Relaxed point defects in Cs2SiSe3 (C2/m)

Each is one defect in a periodic cell, named by the atoms that it adds and removes. Nearby atoms may have rearranged, and its site needn't be the most stable one. Unless it was free, the lattice is the bulk crystal's, which may come from another functional.

One interstitial H atom (Cs16HSe24Si8, charge +1), loosely relaxed in r2SCAN+rVV10:
49
Lattice="-5.6809 -7.3616 8.4331 5.6809 -7.3616 -8.4331 8.2974 -7.3616 8.4409" pbc="T T T"
H 3.887 -8.144 -5.511
Se 5.05 -7.394 -5.071
Se 7.733 -11.042 -3.242
Se 4.212 -11.05 -1.935
Si 6.384 -11.04 -1.483
Cs 3.783 -7.377 -1.363
Se 6.888 -12.764 0.045
Se 6.889 -9.319 0.043
Se 0.161 -9.09 -0.024
Se 0.165 -5.639 -0.007
Si 0.618 -14.729 1.374
Cs 9.843 -14.636 1.42
Cs 3.183 -10.99 1.534
Si 7.503 -11.035 1.533
Si 0.64 -7.372 1.517
Cs 3.181 -3.682 1.584
Se 9.7 -11.002 1.871
Se 2.712 -14.66 1.986
Se 2.801 -7.34 2.017
Cs -0.969 -10.957 3.038
Cs -0.846 -3.854 3.029
Cs 6.06 -14.728 3.105
Cs 6.127 -7.353 3.06
Se -0.746 -7.4 3.256
Se 6.244 -11.049 3.354
Se 9.087 -14.736 5.094
Se 1.974 -11.147 5.109
Cs 9.209 -18.412 5.392
Cs 9.186 -11.06 5.411
Cs 2.151 -7.396 5.445
Cs 2.359 -14.787 5.582
Se 5.653 -14.718 6.625
Se -1.472 -11.103 6.578
Se 5.503 -7.347 6.561
Cs 5.204 -18.366 6.895
Si 7.851 -14.716 6.939
Si 0.718 -11.092 6.938
Cs 5.092 -11.045 6.877
Cs -1.791 -7.385 6.938
Si 7.672 -7.369 6.946
Se 1.278 -9.335 8.417
Se 8.22 -20.357 8.477
Se 1.344 -12.768 8.476
Se 8.199 -9.105 8.515
Si 1.913 -11.014 9.946
Cs 4.398 -14.68 10.011
Se 4.107 -10.939 10.323
Se 0.622 -11.024 11.748
Se 3.36 -14.724 13.654

One interstitial H atom (Cs16HSe24Si8, charge -1), relaxed in r2SCAN+rVV10:
49
Lattice="-5.6809 -7.3616 8.4331 5.6809 -7.3616 -8.4331 8.2974 -7.3616 8.4409" pbc="T T T"
Si 6.473 -8.206 -6.457
Se 4.977 -7.443 -4.99
Se 7.62 -11.029 -3.341
Se 4.214 -11.088 -1.784
Si 6.412 -11.044 -1.49
Cs 3.861 -7.399 -1.504
Se 7.063 -12.753 0.002
Se 7.008 -9.302 -0.012
Se 0.088 -9.016 -0.014
Se -0.021 -5.564 0.059
Cs 10.39 -14.628 1.434
Cs 3.289 -3.678 1.425
Cs 2.988 -11.02 1.547
Si 7.56 -11.018 1.509
Si 0.58 -7.323 1.522
Se 2.81 -14.624 1.929
Se 9.738 -10.983 1.928
Se 2.764 -7.279 1.937
H 1.074 -2.247 2.411
Cs -0.841 -11.192 2.915
Cs 6.178 -14.692 3.027
Cs 6.109 -7.336 3.014
Cs -1.081 -3.819 3.141
Se 6.211 -11.021 3.267
Se -0.735 -7.451 3.306
Se 2.065 -11.028 5.141
Se 9.069 -14.57 5.163
Cs 9.242 -18.283 5.323
Cs 9.143 -10.898 5.422
Cs 2.178 -7.342 5.431
Cs 2.281 -14.696 5.459
Se -1.472 -11.07 6.409
Se 5.506 -7.406 6.431
Se 5.589 -14.709 6.556
Cs 5.246 -11.009 6.838
Cs 5.076 -18.413 6.868
Si 0.696 -11.028 6.881
Cs -1.996 -7.373 6.933
Si 7.691 -7.078 6.937
Si 7.774 -14.646 6.962
Se 8.047 -19.985 8.164
Se 1.216 -12.737 8.423
Se 1.16 -9.291 8.401
Se 8.254 -8.917 8.355
Si 1.823 -10.991 9.889
Cs 4.438 -14.681 10.004
Se 4.018 -10.951 10.184
Se 0.6 -11.003 11.734
Se 3.306 -14.621 13.521

One interstitial H atom (Cs16HSe24Si8, atomic moments summing to 0.5 μB), loosely relaxed in r2SCAN+rVV10:
49
Lattice="-5.6809 -7.3616 8.4331 5.6809 -7.3616 -8.4331 8.2974 -7.3616 8.4409" pbc="T T T"
H 4.019 -8.128 -4.84
Se 4.92 -6.979 -4.727
Se 7.736 -11.017 -3.273
Se 4.208 -11.069 -1.984
Si 6.379 -11.04 -1.52
Cs 3.741 -7.372 -1.332
Se 6.921 -12.758 0.004
Se 6.846 -9.307 0.007
Se 0.117 -9.112 -0.009
Se 0.184 -5.669 -0.049
Si 0.501 -14.933 1.544
Cs 10.16 -14.601 1.451
Cs 3.16 -11.109 1.511
Si 7.514 -11.02 1.48
Si 0.613 -7.371 1.512
Cs 3.172 -3.692 1.554
Se 9.715 -10.953 1.778
Se 2.689 -14.759 2.014
Se 2.768 -7.413 2.039
Cs -0.807 -3.684 2.94
Cs -0.946 -10.862 3.016
Cs 6.102 -7.365 3.037
Cs 6.085 -14.732 3.056
Se -0.774 -7.288 3.246
Se 6.272 -11.054 3.312
Se 9.073 -14.797 5.087
Se 2.015 -11.073 5.124
Cs 9.276 -11.11 5.283
Cs 9.183 -18.469 5.43
Cs 2.328 -14.735 5.543
Cs 2.117 -7.362 5.459
Se 5.48 -7.36 6.475
Se 5.635 -14.716 6.61
Se -1.442 -11.059 6.568
Cs 5.238 -18.414 6.84
Si 7.831 -14.754 6.923
Si 0.744 -11.047 6.94
Cs 5.156 -11.031 6.872
Si 7.669 -7.471 6.915
Cs -1.942 -7.396 6.992
Se 8.22 -9.312 8.182
Se 1.3 -9.3 8.432
Se 8.195 -20.524 8.534
Se 1.354 -12.742 8.467
Si 1.916 -10.995 9.946
Cs 4.365 -14.64 9.997
Se 4.104 -10.924 10.34
Se 0.611 -11.035 11.737
Se 3.319 -14.719 13.562
